Relaxed crystal structures

SrSe (Fm-3m), relaxed in HSEsol:
{"group": "Fm-3m", "cell": {"a": 6.204}, "sites": [["Sr", "4a", 0, 0, 0], ["Se", "4b", 0.5, 0.5, 0.5]]}

SrCaS2 (P4/mmm), relaxed in HSEsol:
{"group": "P4/mmm", "cell": {"a": 4.12, "c": 5.824}, "sites": [["Sr", "1a", 0, 0, 0], ["Ca", "1d", 0.5, 0.5, 0.5], ["S", "1c", 0.5, 0.5, 0], ["S", "1b", 0, 0, 0.5]]}

SrAgSF (P4/nmm), relaxed in HSEsol:
{"group": "P4/nmm", "origin": 2, "cell": {"a": 4.033, "c": 8.953}, "sites": [["Sr", "2c", 0.25, 0.25, 0.1558], ["Ag", "2b", 0.75, 0.25, 0.5], ["S", "2c", 0.25, 0.25, 0.6917], ["F", "2a", 0.75, 0.25, 0]]}

LiSrSF (P4/nmm), relaxed in HSEsol:
{"group": "P4/nmm", "origin": 2, "cell": {"a": 3.947, "c": 8.705}, "sites": [["Sr", "2c", 0.25, 0.25, 0.1636], ["Li", "2b", 0.75, 0.25, 0.5], ["S", "2c", 0.25, 0.25, 0.6619], ["F", "2a", 0.75, 0.25, 0]]}

LiSrSeF (P4/nmm), relaxed in HSEsol:
{"group": "P4/nmm", "origin": 2, "cell": {"a": 4.055, "c": 8.975}, "sites": [["Sr", "2c", 0.25, 0.25, 0.1539], ["Li", "2b", 0.75, 0.25, 0.5], ["Se", "2c", 0.25, 0.25, 0.6703], ["F", "2a", 0.75, 0.25, 0]]}

LiSr2AlO4 (I-4), relaxed in HSEsol:
{"group": "I-4", "cell": {"a": 5.51, "c": 6.89}, "sites": [["Al", "2a", 0, 0, 0], ["Li", "2c", 0, 0.5, 0.25], ["Sr", "2b", 0, 0, 0.5], ["Sr", "2d", 0, 0.5, 0.75], ["O", "8g", 0.1681, 0.2246, 0.1264]]}

BaSr4O5 (I4/m), relaxed in HSEsol:
{"group": "I4/m", "cell": {"a": 8.192, "c": 5.189}, "sites": [["Ba", "2a", 0, 0, 0], ["Sr", "8h", 0.1975, 0.3996, 0], ["O", "2b", 0, 0, 0.5], ["O", "8h", 0.3106, 0.1054, 0]]}

Sr4CaO5 (I4/m), relaxed in HSEsol:
{"group": "I4/m", "cell": {"a": 7.959, "c": 5.048}, "sites": [["Ca", "2a", 0, 0, 0], ["Sr", "8h", 0.202, 0.3996, 0], ["O", "2b", 0, 0, 0.5], ["O", "8h", 0.29, 0.0953, 0]]}

KSr4O4F (I4/m), relaxed in HSEsol:
{"group": "I4/m", "cell": {"a": 8.169, "c": 5.097}, "sites": [["K", "2a", 0, 0, 0], ["Sr", "8h", 0.1875, 0.3886, 0], ["F", "2b", 0, 0, 0.5], ["O", "8h", 0.3183, 0.1107, 0]]}

NaSr4O4F (I4/m), relaxed in HSEsol:
{"group": "I4/m", "cell": {"a": 8.007, "c": 5.056}, "sites": [["Na", "2a", 0, 0, 0], ["Sr", "8h", 0.1923, 0.3902, 0], ["F", "2b", 0, 0, 0.5], ["O", "8h", 0.3063, 0.103, 0]]}

SrCuSeF (P4/nmm), relaxed in HSEsol:
{"group": "P4/nmm", "origin": 2, "cell": {"a": 4.02, "c": 8.744}, "sites": [["Sr", "2c", 0.25, 0.25, 0.1603], ["Cu", "2b", 0.75, 0.25, 0.5], ["Se", "2c", 0.25, 0.25, 0.6696], ["F", "2a", 0.75, 0.25, 0]]}

BaSr4O5 (C2/m), relaxed in HSEsol:
{"group": "C2/m", "cell": {"a": 12.156, "b": 3.656, "c": 8.994, "beta": 119.56}, "sites": [["Ba", "2a", 0, 0, 0], ["Sr", "4i", 0.1983, 0, 0.7965], ["Sr", "4i", 0.399, 0, 0.5952], ["O", "2c", 0, 0, 0.5], ["O", "4i", 0.2036, 0, 0.3088], ["O", "4i", 0.6055, 0, 0.8921]]}

BaSr4O5 (R-3m), relaxed in HSEsol:
{"group": "R-3m", "cell": {"a": 3.655, "c": 44.961}, "sites": [["Ba", "3a", 0, 0, 0], ["Sr", "6c", 0, 0, 0.1991], ["Sr", "6c", 0, 0, 0.4026], ["O", "6c", 0, 0, 0.1018], ["O", "6c", 0, 0, 0.2965], ["O", "3b", 0, 0, 0.5]]}
